Relaxed point defects in Zn2HfO4 (P4122)

Each is one defect in a periodic cell, named by the atoms that it adds and removes. Nearby atoms may have rearranged, and its site needn't be the most stable one. Unless it was free, the lattice is the bulk crystal's, which may come from another functional.

O in place of one Zn atom (Hf16O65Zn31, charge -1, atomic moments summing to 0.9 μB), loosely relaxed in r2SCAN:
112
Lattice="6.1715 6.1715 -8.6108 6.1715 -6.1715 -8.6108 -6.1715 6.1715 -8.6108" pbc="T T T"
Zn 5.165 6.171 -23.9
O 4.591 3.22 -21.601
O 4.623 6.11 -21.619
Zn 6.155 4.796 -21.505
O 7.808 3.187 -21.438
O 2.974 4.605 -19.498
O 6.256 1.571 -19.35
Hf 7.605 3.071 -19.371
O 6.238 4.576 -19.425
O 2.984 1.643 -19.264
O 9.168 1.623 -19.264
O 2.979 7.749 -19.295
Zn 4.58 4.546 -18.31
O 7.751 0.075 -17.275
O 7.737 2.919 -17.312
O 1.739 3.04 -17.339
O 1.584 6.224 -17.264
O 1.61 9.075 -17.317
O 4.619 0.096 -17.168
Hf 2.99 1.404 -17.215
Zn 6.164 1.43 -17.225
Hf 9.312 1.378 -17.212
O 4.605 6.193 -17.165
Zn 0.019 7.561 -17.214
Hf 3.1 7.555 -17.229
O 4.606 2.937 -17.121
Zn 1.626 10.697 -16.169
Zn 7.775 4.55 -16.115
Zn 1.573 4.584 -16.146
O 9.345 1.697 -15.189
O 3.231 7.771 -15.165
Zn 4.81 0.002 -15.094
O 3.229 1.597 -15.139
O 6.117 1.577 -15.094
Hf 4.761 3.076 -15.083
Zn -1.401 6.139 -15.07
Zn 4.802 6.153 -15.067
O -0.06 7.709 -15.107
Hf -1.423 3.058 -15.02
O -0.063 4.581 -15.024
O 3.218 4.555 -14.967
O 6.126 4.584 -15.006
Hf -1.426 9.226 -15.034
O 0.008 10.686 -15.011
O -0.045 1.586 -14.781
Zn 7.753 1.614 -14
Zn 1.577 7.726 -13.998
Zn 1.673 1.575 -13.922
O 4.564 -2.953 -13.041
Hf 3.089 -1.439 -12.963
Hf 9.27 -1.383 -12.952
O 4.6 -0.073 -12.97
O -1.6 3.23 -12.987
O 4.556 3.202 -13.001
O 4.594 6.098 -12.984
Zn 6.213 -1.387 -12.947
O 1.587 -0.081 -12.855
O 7.765 -0.028 -12.905
Hf 3.092 4.743 -12.912
Hf -3.092 4.818 -12.852
Zn -0.003 4.793 -12.915
Zn 6.193 4.796 -12.92
O -1.556 6.131 -12.936
O 1.585 6.106 -12.85
O 7.799 -2.922 -12.841
O 1.614 3.22 -12.801
O 7.779 3.235 -12.819
Zn -1.548 1.556 -11.881
Zn 4.566 7.755 -11.896
Zn 4.618 1.567 -11.843
Zn -1.582 7.762 -11.809
O 2.948 -1.581 -10.888
O 6.265 -1.542 -10.863
Zn 1.403 -0.027 -10.762
Zn 7.621 -0.009 -10.779
Hf 1.403 3.077 -10.753
Hf 7.624 3.068 -10.774
O -3.188 4.494 -10.829
O 6.185 4.532 -10.799
O 0.053 4.583 -10.799
O 2.942 4.554 -10.848
Hf 7.591 -3.118 -10.744
O 0.069 1.546 -10.704
O 2.967 1.604 -10.658
O 6.251 1.554 -10.722
Zn 1.37 6.158 -10.748
Zn 4.627 -1.312 -9.902
Zn 4.552 4.473 -9.693
Zn -1.585 4.629 -9.66
O 1.589 0.019 -8.655
O 1.615 2.952 -8.695
O 4.237 -2.796 -8.552
O 4.606 0.096 -8.571
Zn 0.002 1.33 -8.614
Hf 3.067 1.411 -8.577
O -4.534 6.13 -8.639
O -1.596 2.938 -8.53
O 4.582 2.904 -8.498
O 4.405 5.976 -8.485
O 5.161 -3.926 -8.411
Zn 1.612 4.612 -7.538
O -0.035 1.559 -6.516
O 3.212 1.572 -6.523
Hf -1.382 3.076 -6.478
O 3.207 4.476 -6.369
O -2.928 4.556 -6.396
O -0.038 4.592 -6.428
O 3.217 -1.57 -6.309
Zn 1.568 1.578 -5.31
O 1.557 -0.058 -4.213
O 0.059 1.639 -2.332
Zn 1.005 0.034 -1.884

O in place of one Zn atom (Hf16O65Zn31, charge -3, atomic moments summing to 0.9 μB), loosely relaxed in r2SCAN:
112
Lattice="6.1715 6.1715 -8.6108 6.1715 -6.1715 -8.6108 -6.1715 6.1715 -8.6108" pbc="T T T"
Zn 4.959 6.185 -23.785
O 4.556 3.208 -21.64
O 4.595 6.098 -21.629
Zn 6.122 4.764 -21.498
O 7.77 3.193 -21.427
Zn 4.559 7.745 -20.524
O 2.954 4.657 -19.573
O 6.172 4.551 -19.402
O 9.109 1.588 -19.31
O 3.085 1.745 -19.264
Hf 7.553 3.069 -19.342
O 2.942 7.765 -19.309
Zn 4.43 4.468 -18.25
O 0.95 2.018 -17.535
O 2.308 3.527 -17.408
O 7.772 0.073 -17.285
Hf 9.366 1.409 -17.254
O 7.786 2.918 -17.31
O 1.535 6.299 -17.265
Hf 3.071 7.594 -17.268
O 1.58 9.09 -17.326
Hf 2.941 1.436 -17.234
Zn 6.17 1.371 -17.214
O 4.55 6.19 -17.172
O 4.603 0.09 -17.135
O 4.739 2.879 -17.077
Zn 7.772 4.54 -16.095
Zn 1.614 4.724 -16.087
Zn 1.608 10.648 -16.079
O 9.428 1.562 -15.197
O 3.186 7.787 -15.176
Zn 4.766 0.004 -15.088
O 3.214 1.62 -15.142
Hf -1.336 3.032 -15.136
Zn -1.396 6.131 -15.082
Zn 4.775 6.123 -15.089
O -0.075 7.724 -15.122
Hf -1.443 9.229 -15.063
O 6.141 1.546 -15.043
Hf 4.809 3.053 -15.039
O -0.02 4.593 -15.045
O 6.129 4.589 -14.976
O -0.049 10.711 -15.014
O 3.22 -1.624 -14.94
O -0.051 1.565 -14.914
O 3.263 4.575 -14.945
Zn 1.613 1.541 -13.97
Zn 7.804 1.603 -13.997
Zn 1.557 7.718 -13.984
O -1.572 3.216 -13.05
O 4.538 -2.944 -13.03
Hf 9.221 -1.4 -12.966
O 4.584 -0.079 -12.953
O 4.514 3.173 -12.974
O -1.54 6.11 -12.986
O 4.535 6.102 -12.991
O 7.764 -2.918 -12.855
Hf 3.076 -1.431 -12.896
Zn 6.177 -1.418 -12.895
O 7.728 -0.044 -12.921
Zn -0.021 4.745 -12.91
Hf 3.086 4.694 -12.912
O 1.569 6.07 -12.877
O 1.554 -0.089 -12.82
O 1.584 3.19 -12.801
O 7.781 3.22 -12.822
Zn 6.222 5.075 -12.793
Zn 4.501 7.77 -11.921
Zn 4.613 1.558 -11.827
Zn -1.583 7.731 -11.843
O -3.119 4.43 -10.91
O 2.938 -1.627 -10.843
O 6.248 -1.58 -10.809
Zn 7.578 -0.005 -10.785
Hf 1.355 3.053 -10.753
Hf 7.6 3.189 -10.767
O 2.893 4.54 -10.843
O 0.034 4.576 -10.785
O 6.147 4.618 -10.767
Zn 1.37 6.149 -10.762
O 0.079 7.712 -10.761
Hf 7.58 -3.188 -10.697
Zn 1.312 -0.046 -10.747
O 0.008 1.541 -10.701
O 2.934 1.598 -10.664
O 6.253 1.596 -10.737
Zn 4.617 -1.588 -9.705
Zn 4.463 4.445 -9.696
Zn -1.642 4.673 -9.651
O 1.544 0.011 -8.662
Zn 6.145 1.405 -8.658
O 1.584 2.936 -8.695
O -4.33 5.901 -8.674
O 4.655 6.153 -8.677
O 4.576 0.051 -8.575
Zn -0.042 1.324 -8.606
Hf 3.046 1.37 -8.606
O 4.45 -3.152 -8.535
O 4.552 2.891 -8.529
O -1.628 2.96 -8.522
Zn 1.561 4.621 -7.551
O 3.189 1.606 -6.567
O -0.091 1.559 -6.532
Hf -1.433 3.084 -6.468
O 3.266 -1.628 -6.388
O 3.224 4.54 -6.438
O -0.067 4.581 -6.418
Zn 1.538 1.63 -5.352
O 1.657 -0.07 -4.488
Hf 3.084 -1.402 -4.304
O 0.062 1.527 -2.568
Zn 0.276 0.249 -1.104

O in place of one Hf atom (Hf15O65Zn32, charge -2), loosely relaxed in r2SCAN:
112
Lattice="6.1715 6.1715 -8.6108 6.1715 -6.1715 -8.6108 -6.1715 6.1715 -8.6108" pbc="T T T"
Zn 4.814 6.188 -23.692
O 4.593 3.253 -21.653
O 4.602 6.12 -21.605
Zn 6.164 4.781 -21.524
O 7.778 3.207 -21.413
Zn 4.578 7.74 -20.469
O 3.002 4.593 -19.475
O 6.247 4.612 -19.435
O 6.206 1.577 -19.335
O 9.123 1.598 -19.272
Hf 1.592 3.021 -19.254
Hf 7.584 3.087 -19.343
O 2.964 7.782 -19.279
Zn 4.623 4.592 -18.288
O 7.655 0.101 -17.274
Zn 5.937 1.439 -17.284
O 1.424 3.047 -17.289
O 7.811 2.975 -17.312
O 1.565 6.242 -17.273
O 1.609 9.119 -17.328
O 10.822 0.115 -17.172
Hf 9.219 1.412 -17.211
Zn 0.067 1.551 -17.232
O 4.613 6.251 -17.167
Hf 3.086 7.57 -17.224
O 3.05 0.677 -17.111
O 4.738 3.058 -17.144
Zn 1.562 4.585 -16.147
Zn 7.676 4.585 -16.131
Zn 1.628 10.676 -16.081
O 6.101 1.571 -15.165
O 9.392 1.596 -15.16
Hf 4.636 3.036 -15.178
O 3.204 7.79 -15.166
O -0.032 1.574 -15.128
Hf -1.41 3.085 -15.089
Zn -1.362 6.184 -15.09
Zn 4.828 6.161 -15.061
O -0.048 7.778 -15.133
Hf -1.424 9.28 -15.087
O -0.037 10.774 -15.051
O 6.057 -1.528 -15.029
Zn 4.672 0.094 -14.975
O -0.074 4.607 -15.011
O 3.185 4.594 -14.965
O 6.084 4.587 -14.983
O 3.201 -1.626 -14.914
O 3.348 1.607 -14.705
Zn 1.591 1.568 -13.992
Zn 7.699 1.577 -14.039
Zn 1.585 7.752 -13.978
O 4.548 -2.983 -12.995
O -1.607 3.198 -13.033
O -1.566 6.088 -13.025
O 4.573 6.168 -12.959
O 7.75 -2.885 -12.868
Hf 3.098 -1.413 -12.859
Zn 6.195 -1.443 -12.889
Hf 9.228 -1.407 -12.926
O 4.632 -0.11 -12.858
O 7.764 -0.019 -12.87
O 4.621 3.322 -12.948
Zn 0.009 4.792 -12.922
Hf 3.113 4.769 -12.907
Zn 6.15 4.777 -12.924
O 1.561 -0.077 -12.825
O 7.788 3.189 -12.845
O 1.578 3.26 -12.803
O 1.571 6.129 -12.847
Zn 4.589 1.624 -11.91
Zn -1.583 7.734 -11.879
O -3.289 7.752 -11.043
O -3.184 4.513 -10.934
O 2.966 -1.627 -10.817
O 6.274 -1.614 -10.839
Zn 1.357 0.021 -10.761
Zn 7.504 -0.027 -10.766
Hf 1.416 3.116 -10.76
Hf 7.59 3.092 -10.795
O 0.035 4.611 -10.789
O 2.957 4.596 -10.823
O 6.299 4.654 -10.785
Zn 1.371 6.193 -10.762
O 6.262 -4.6 -10.686
O 0.043 1.609 -10.709
O 2.949 1.63 -10.681
O 6.221 1.593 -10.723
Zn 4.669 -1.593 -9.71
Zn -1.633 4.524 -9.748
Zn 4.641 4.652 -9.695
O -4.264 6.007 -8.773
O 1.57 0.071 -8.663
O 1.606 2.974 -8.692
O 4.602 0.068 -8.574
Zn 0.002 1.413 -8.599
Hf 3.088 1.417 -8.624
Zn 6.173 1.409 -8.629
O 4.54 -3.216 -8.523
O -1.616 2.96 -8.51
O 4.563 2.978 -8.544
O -1.802 6.095 -8.51
Zn 1.524 4.634 -7.532
O 3.223 1.622 -6.562
O -0.046 1.601 -6.505
O 3.207 -1.634 -6.411
Hf -1.422 3.096 -6.438
O 3.205 4.584 -6.4
Zn 1.587 1.615 -5.335
Hf 3.072 -1.424 -4.367
O 1.559 -0.097 -4.346
Zn -1.533 1.588 -3.175
Zn 1.536 0.092 -2.229

O in place of one Hf atom (Hf15O65Zn32, charge -4), loosely relaxed in r2SCAN:
112
Lattice="6.1715 6.1715 -8.6108 6.1715 -6.1715 -8.6108 -6.1715 6.1715 -8.6108" pbc="T T T"
Zn 4.926 6.195 -23.794
O 4.589 3.254 -21.686
O 4.627 6.118 -21.662
Zn 6.172 4.725 -21.527
O 7.752 3.191 -21.396
O 2.981 4.64 -19.531
O 6.228 4.626 -19.453
O 3.035 1.646 -19.395
O 6.076 1.634 -19.411
O 9.08 1.606 -19.292
Hf 7.525 3.059 -19.279
O 2.996 7.768 -19.297
Zn 4.583 4.712 -18.363
Zn 4.426 1.558 -17.953
O 1.379 3.274 -17.392
O 1.615 9.099 -17.351
O 7.869 2.993 -17.315
O 1.581 6.267 -17.281
Hf 9.245 1.355 -17.238
O 4.791 3.256 -17.153
O 4.619 6.285 -17.18
Hf 3.093 7.605 -17.225
O 10.704 -0.007 -17.134
Zn 1.119 1.505 -16.691
Zn 7.667 4.523 -16.128
Zn 1.616 4.669 -16.095
O 2.875 2.058 -15.764
Zn 5.026 0.013 -15.335
O 9.426 1.608 -15.163
Hf 4.67 3 -15.17
Hf -1.411 3.086 -15.183
O 3.195 7.748 -15.152
Zn 4.779 6.129 -15.077
Zn -1.365 6.164 -15.1
O -0.044 7.749 -15.123
Hf -1.398 9.286 -15.131
O 0.027 1.618 -15.021
O 6.082 1.622 -14.958
O -0.055 4.611 -15.007
O 6.072 4.573 -14.965
O -0.014 10.744 -15.034
O 3.212 4.674 -14.923
O 3.37 1.26 -14.576
Zn 7.765 1.595 -14.056
Zn 1.572 7.736 -13.924
Zn 1.509 1.555 -13.724
O 4.537 -2.994 -12.992
Hf 9.246 -1.387 -12.977
O -1.583 3.201 -13.049
O 4.546 3.27 -12.994
O -1.564 6.076 -13.035
O 7.826 -2.923 -12.877
Hf 3.097 -1.44 -12.899
Zn 6.18 -1.362 -12.914
O 7.77 -0.026 -12.915
Zn 0.009 4.738 -12.929
Hf 3.118 4.803 -12.86
Zn 6.154 4.786 -12.935
O 4.587 6.16 -12.93
O 1.543 -0.123 -12.795
O 4.594 -0.122 -12.841
O 1.603 3.248 -12.788
O 7.817 3.187 -12.847
O 1.538 6.109 -12.774
Zn -1.624 7.754 -12.07
Zn -1.55 1.567 -11.892
Zn 4.613 1.598 -11.911
O 6.258 -1.576 -10.902
O -3.187 4.492 -10.906
O 6.222 4.545 -10.887
O 2.938 -1.629 -10.837
Zn 7.568 -0.04 -10.767
Hf 7.591 3.082 -10.799
O 0.027 4.544 -10.819
O 3.006 4.491 -10.825
Hf 7.651 -3.153 -10.728
Zn 1.395 -0.029 -10.734
O 0.08 1.584 -10.729
O 2.955 1.582 -10.671
O 6.248 1.553 -10.741
Hf 1.454 3.115 -10.722
Zn 1.102 6.224 -10.607
Zn 4.647 -1.647 -9.751
Zn -1.632 4.549 -9.683
Zn 4.659 4.64 -9.679
O -4.741 5.997 -8.777
O 1.608 2.904 -8.675
O 1.64 6.135 -8.698
O 1.572 0.037 -8.635
O 4.618 0.025 -8.592
Zn 0.015 1.405 -8.595
Hf 3.102 1.357 -8.616
Zn 6.177 1.382 -8.641
O 4.587 2.91 -8.561
O -1.565 6.047 -8.565
O 4.512 -3.189 -8.538
O -1.588 2.929 -8.49
Zn -4.498 4.59 -7.567
Zn 1.588 4.593 -7.559
O 3.238 1.584 -6.559
O -0.057 1.547 -6.484
O 3.21 -1.623 -6.396
Hf -1.436 3.057 -6.414
O -0.031 4.543 -6.377
O 3.216 4.517 -6.411
O -2.985 4.441 -6.325
Zn 1.573 1.577 -5.338
Hf 3.091 -1.457 -4.338
O 1.607 -0.085 -4.263
Zn -1.587 1.59 -3.157
O 0.131 1.599 -2.308
Zn 1.405 0.047 -2.078

O in place of one Hf atom (Hf15O65Zn32, charge -6), loosely relaxed in r2SCAN:
112
Lattice="6.1715 6.1715 -8.6108 6.1715 -6.1715 -8.6108 -6.1715 6.1715 -8.6108" pbc="T T T"
Zn 4.662 6.179 -23.634
O 4.506 3.192 -21.637
Zn 6.155 4.822 -21.558
O 4.524 6.051 -21.583
O 7.683 3.182 -21.32
Zn 4.589 7.725 -20.545
O 2.883 4.692 -19.539
O 6.191 4.737 -19.528
O 2.896 1.663 -19.419
O 9.078 1.613 -19.276
O 2.983 7.748 -19.293
Hf 7.303 3.113 -19.111
Hf 1.652 3.097 -18.77
Zn 4.506 4.604 -18.344
O 5.541 3.065 -17.544
O 7.74 0.048 -17.281
Zn 5.968 1.108 -17.319
O 1.557 6.244 -17.253
O 1.599 9.072 -17.334
O 10.776 0.047 -17.16
Hf 9.259 1.439 -17.224
O 7.996 3.026 -17.246
O 3.109 3.593 -17.237
O 4.616 6.249 -17.187
Hf 3.085 7.551 -17.22
Zn 0.208 1.118 -17.127
O 0.681 3.056 -16.949
Zn 1.672 4.581 -16.122
Zn 7.701 4.566 -16.089
Hf 4.526 3.103 -15.715
Hf -1.155 3.104 -15.296
O 6.012 1.644 -15.22
O 9.438 1.612 -15.165
Zn 4.568 0.123 -15.073
O 6.02 4.558 -15.072
O 3.19 7.749 -15.148
O -0.056 7.754 -15.089
O -0.082 1.443 -14.975
O 3.283 1.683 -15.033
Zn -1.414 6.186 -15.049
Zn 4.793 6.184 -14.993
Hf -1.417 9.257 -15.049
O -0.07 10.741 -15.004
O -0.016 4.716 -14.92
O 3.285 4.677 -14.913
Zn 7.635 1.579 -14.153
Zn 1.663 1.548 -14.048
Zn 1.584 7.727 -13.893
O -1.526 3.179 -13.113
O 4.527 -3.032 -12.971
O 7.71 -0.035 -12.972
O 4.628 3.215 -12.971
Zn 6.178 4.641 -13.008
O -1.608 6.095 -12.959
Hf 9.114 -1.5 -12.944
O 4.565 -0.172 -12.928
O 1.613 -0.074 -12.882
O 7.813 3.142 -12.862
Hf 3.227 4.655 -12.897
Zn 0.022 4.828 -12.886
O 1.652 6.049 -12.867
O 4.627 6.128 -12.868
O 7.721 -2.956 -12.836
Hf 3.025 -1.547 -12.822
Zn 6.161 -1.525 -12.824
O 1.664 3.187 -12.806
Zn 4.627 1.551 -11.963
Zn -1.654 7.718 -11.791
O -3.134 4.44 -10.934
O 6.225 4.527 -10.883
O 0.089 7.605 -10.866
O 2.885 -1.612 -10.788
O 6.312 -1.612 -10.771
Zn 1.426 0.023 -10.792
Zn 7.544 0.008 -10.836
Hf 1.414 3.092 -10.782
Hf 7.6 3.103 -10.776
O 2.979 4.542 -10.799
O 0.064 4.57 -10.83
Zn 1.524 6.185 -10.817
Zn -4.571 6.283 -10.753
O 0.057 1.585 -10.742
O 2.97 1.588 -10.669
O 6.239 1.558 -10.74
O 6.335 -4.536 -10.637
Zn 4.638 -1.616 -9.74
Zn -1.616 4.599 -9.674
Zn 4.676 4.613 -9.687
O -4.681 5.945 -8.82
O 1.596 2.944 -8.702
O 4.379 -3.16 -8.573
O 1.572 0.062 -8.635
O 4.598 0.059 -8.581
Zn -0.005 1.371 -8.604
Hf 3.085 1.404 -8.608
Zn 6.177 1.37 -8.617
O -1.601 2.902 -8.498
O 4.573 2.943 -8.519
O -1.494 5.946 -8.396
Zn -4.557 4.597 -7.546
Zn 1.493 4.614 -7.535
O -0.069 1.563 -6.477
O 3.199 1.59 -6.548
O 3.287 -1.615 -6.43
Hf -1.432 3.109 -6.447
O 3.187 4.535 -6.424
O -3.042 4.436 -6.285
O -0.051 4.528 -6.332
Zn 1.54 1.558 -5.252
Hf 3.141 -1.539 -4.395
O 1.601 -0.174 -4.304
Zn -1.465 1.571 -3.079

O in place of one Hf atom (Hf15O65Zn32, charge -1, atomic moments summing to 0.9 μB), loosely relaxed in r2SCAN:
112
Lattice="6.1715 6.1715 -8.6108 6.1715 -6.1715 -8.6108 -6.1715 6.1715 -8.6108" pbc="T T T"
Zn 4.812 6.196 -23.69
O 4.591 3.251 -21.643
O 4.602 6.125 -21.603
Zn 6.17 4.803 -21.525
O 7.791 3.214 -21.427
Zn 4.582 7.739 -20.467
O 3.004 4.577 -19.472
Hf 7.593 3.091 -19.37
O 6.253 4.619 -19.443
O 6.208 1.587 -19.331
O 9.129 1.602 -19.277
O 2.968 7.794 -19.275
Hf 1.588 3.029 -19.235
Zn 4.631 4.597 -18.293
O 7.665 0.112 -17.276
Zn 6.072 1.547 -17.252
O 1.44 3.037 -17.276
O 7.802 2.977 -17.322
O 1.56 6.248 -17.278
O 1.616 9.135 -17.318
O 10.829 0.116 -17.169
O 3.095 0.673 -17.211
Hf 9.241 1.416 -17.215
Zn 0.039 1.586 -17.227
O 4.726 3.043 -17.168
O 4.614 6.249 -17.165
Hf 3.087 7.566 -17.222
Zn 1.541 4.593 -16.152
Zn 7.679 4.592 -16.135
Zn 1.636 10.607 -16.023
O 6.092 1.574 -15.164
O 9.379 1.605 -15.161
Hf 4.597 3.032 -15.209
O 3.208 7.796 -15.167
O -0.041 1.585 -15.13
Hf -1.426 3.09 -15.07
Zn 4.836 6.149 -15.066
Zn -1.361 6.198 -15.077
O -0.041 7.786 -15.128
Hf -1.428 9.282 -15.08
O 9.382 -1.58 -15.005
O 6.059 -1.518 -15.043
O -0.083 4.614 -15.002
O 3.17 4.577 -14.976
O 6.069 4.56 -15.009
O -0.034 10.786 -15.049
O 3.222 -1.616 -14.918
Zn 4.733 0.086 -14.914
O 3.3 1.532 -14.879
Zn 1.592 1.574 -14.003
Zn 7.697 1.572 -14.026
Zn 1.59 7.741 -13.977
O 4.57 -2.978 -12.995
O -1.618 3.21 -13.017
O 4.577 3.266 -12.983
Zn 6.14 4.702 -12.958
O -1.579 6.105 -13.008
O 4.589 6.138 -12.971
Zn 6.205 -1.478 -12.868
Hf 3.105 -1.413 -12.858
Hf 9.234 -1.406 -12.929
O 4.643 -0.101 -12.858
O 7.754 -0.031 -12.86
Zn 0.003 4.803 -12.918
Hf 3.108 4.762 -12.911
O 7.769 -2.907 -12.849
O 1.58 -0.064 -12.833
O 1.582 3.247 -12.807
O 7.772 3.195 -12.834
O 1.571 6.126 -12.845
Zn 4.589 1.613 -11.875
Zn -1.599 7.744 -11.849
O -3.298 7.699 -10.958
O -3.209 4.546 -10.915
O 2.971 -1.619 -10.822
O 6.277 -1.616 -10.822
Zn 1.364 0.029 -10.759
Zn 7.505 -0.024 -10.766
Hf 1.428 3.11 -10.76
Hf 7.59 3.088 -10.781
O 0.04 4.616 -10.791
O 2.958 4.592 -10.833
O 6.292 4.657 -10.779
Zn 1.367 6.201 -10.76
O 6.252 -4.599 -10.678
O 0.043 1.613 -10.708
O 2.949 1.625 -10.672
O 6.221 1.597 -10.713
Zn -1.621 4.445 -9.799
Zn 4.665 -1.578 -9.7
Zn 4.629 4.651 -9.683
O 1.57 0.075 -8.659
O 1.605 2.98 -8.692
O -4.206 6.066 -8.693
O 4.604 0.074 -8.564
Zn 0.005 1.418 -8.603
Hf 3.087 1.426 -8.611
Zn 6.169 1.419 -8.619
O 4.534 -3.198 -8.514
O -1.613 2.963 -8.512
O 4.566 2.983 -8.536
O -1.885 6.098 -8.545
Zn 1.538 4.642 -7.543
O 3.225 1.625 -6.552
O -0.045 1.596 -6.508
O 3.2 -1.622 -6.4
Hf -1.413 3.089 -6.438
Zn 1.587 1.612 -5.347
Hf 3.068 -1.414 -4.364
O 1.532 -0.1 -4.358
Zn -1.536 1.571 -3.194
Zn 1.445 0.084 -2.298

O in place of one Hf atom (Hf15O65Zn32, charge -3, atomic moments summing to 0.9 μB), loosely relaxed in r2SCAN:
112
Lattice="6.1715 6.1715 -8.6108 6.1715 -6.1715 -8.6108 -6.1715 6.1715 -8.6108" pbc="T T T"
Zn 4.893 6.194 -23.781
O 4.587 3.255 -21.687
O 4.629 6.12 -21.661
Zn 6.171 4.725 -21.526
O 7.755 3.183 -21.391
O 2.98 4.638 -19.533
O 6.232 4.625 -19.459
O 3.045 1.64 -19.371
O 6.067 1.614 -19.38
O 9.087 1.608 -19.297
Hf 7.514 3.056 -19.264
O 2.991 7.773 -19.302
Zn 4.583 4.727 -18.373
Zn 4.441 1.58 -17.945
O 1.37 3.277 -17.402
O 1.609 9.108 -17.353
O 7.882 2.98 -17.309
O 1.572 6.268 -17.292
Hf 9.263 1.361 -17.244
O 4.838 3.273 -17.167
O 4.616 6.29 -17.175
Hf 3.085 7.596 -17.234
O 10.755 -0.004 -17.149
Zn 1.132 1.526 -16.667
Zn 7.674 4.524 -16.136
Zn 1.609 4.675 -16.103
O 2.942 2.038 -15.858
Zn 4.909 -0.007 -15.188
O 9.429 1.596 -15.165
Hf 4.688 3.023 -15.182
Hf -1.41 3.088 -15.183
O 3.191 7.755 -15.158
Zn 4.779 6.131 -15.074
Zn -1.36 6.164 -15.101
O -0.043 7.752 -15.124
Hf -1.406 9.277 -15.132
O 0.038 1.608 -15.034
O 6.05 1.595 -14.982
O -0.055 4.608 -15.009
O 6.081 4.577 -14.966
O -0.019 10.749 -15.039
O 3.205 4.659 -14.929
O 3.304 1.322 -14.601
Zn 7.742 1.59 -14.075
Zn 1.569 7.727 -13.928
Zn 1.475 1.559 -13.688
O -1.581 3.2 -13.051
O 4.551 -2.995 -12.986
Hf 9.244 -1.38 -12.973
O 4.563 3.275 -12.993
O -1.563 6.076 -13.034
O 7.819 -2.922 -12.883
Hf 3.091 -1.462 -12.871
Zn 6.189 -1.384 -12.919
O 4.593 -0.121 -12.914
O 7.764 -0.025 -12.919
O 7.812 3.188 -12.853
Zn 0.006 4.738 -12.926
Hf 3.121 4.792 -12.87
Zn 6.16 4.794 -12.924
O 4.589 6.157 -12.937
O 1.55 -0.129 -12.795
O 1.588 3.26 -12.777
O 1.54 6.107 -12.77
Zn -1.62 7.754 -12.069
Zn -1.552 1.569 -11.89
Zn 4.608 1.589 -11.926
O 6.249 -1.58 -10.908
O -3.19 4.507 -10.904
O 6.255 4.579 -10.853
O 2.944 -1.635 -10.827
Zn 7.557 -0.039 -10.778
O 6.237 1.558 -10.752
Hf 7.589 3.069 -10.809
O 3.005 4.494 -10.828
O 0.02 4.562 -10.787
Hf 7.652 -3.14 -10.732
Zn 1.389 -0.025 -10.731
O 0.078 1.587 -10.729
O 2.954 1.584 -10.68
Hf 1.446 3.118 -10.711
Zn 1.155 6.228 -10.638
Zn 4.652 -1.648 -9.736
Zn -1.634 4.536 -9.688
Zn 4.649 4.622 -9.687
O 1.609 2.905 -8.669
O -4.588 6.009 -8.749
O 1.65 6.131 -8.706
O 1.571 0.034 -8.638
O 4.617 0.024 -8.59
Zn 0.018 1.402 -8.593
Hf 3.101 1.351 -8.626
Zn 6.17 1.382 -8.648
O 4.585 2.91 -8.564
O 4.523 -3.199 -8.537
O -1.602 2.937 -8.489
O -1.723 6.046 -8.502
Zn 1.584 4.598 -7.55
Zn -4.527 4.537 -7.524
O 3.241 1.588 -6.566
O -0.056 1.548 -6.487
O 3.213 -1.631 -6.4
Hf -1.433 3.045 -6.412
O 3.222 4.529 -6.412
O -0.057 4.559 -6.408
O -2.983 4.453 -6.318
Zn 1.583 1.577 -5.354
Hf 3.093 -1.458 -4.352
O 1.613 -0.081 -4.273
Zn -1.565 1.577 -3.153
O 0.151 1.579 -2.28
Zn 1.447 0.052 -2.102
